Relaxed crystal structures

Y2CuSi (R3m), relaxed in r2SCAN+rVV10:
{"group": "R3m", "cell": {"a": 3.972, "c": 20.94}, "sites": [["Y", "3a", 0, 0, 0], ["Y", "3a", 0, 0, 0.1868], ["Si", "3a", 0, 0, 0.4253], ["Cu", "3a", 0, 0, 0.7627]]}

Sc2CuSi (Amm2), relaxed in r2SCAN+rVV10:
{"group": "Amm2", "cell": {"a": 3.867, "b": 3.761, "c": 9.971}, "sites": [["Sc", "2a", 0, 0, 0], ["Sc", "2b", 0.5, 0, 0.2831], ["Cu", "2a", 0, 0, 0.714], ["Si", "2b", 0.5, 0, 0.5679]]}

Ca2IrCu (R3m), relaxed in r2SCAN+rVV10:
{"group": "R3m", "cell": {"a": 4.167, "c": 21.285}, "sites": [["Ca", "3a", 0, 0, 0], ["Ca", "3a", 0, 0, 0.1686], ["Ir", "3a", 0, 0, 0.4174], ["Cu", "3a", 0, 0, 0.7512]]}

Sc2CuGe (Amm2), relaxed in r2SCAN:
{"group": "Amm2", "cell": {"a": 3.915, "b": 3.789, "c": 10.055}, "sites": [["Sc", "2a", 0, 0, 0], ["Sc", "2b", 0.5, 0, 0.2804], ["Cu", "2a", 0, 0, 0.7183], ["Ge", "2b", 0.5, 0, 0.5632]]}

Sc2CuSi (Pmc21), relaxed in r2SCAN:
{"group": "Pmc2_1", "cell": {"a": 3.891, "b": 5.346, "c": 7.005}, "sites": [["Sc", "2a", 0, 0.8767, 0.179], ["Sc", "2b", 0.5, 0.6175, 0.8254], ["Si", "2a", 0, 0.3733, 0.0388], ["Cu", "2b", 0.5, 0.1195, 0.9653]]}

Sc2CuSi (I41md), relaxed in r2SCAN+rVV10:
{"group": "I4_1md", "cell": {"a": 3.819, "c": 19.922}, "sites": [["Sc", "4a", 0, 0, 0.1795], ["Sc", "4a", 0, 0, 0.5706], ["Cu", "4a", 0, 0, 0.0365], ["Si", "4a", 0, 0, 0.7134]]}
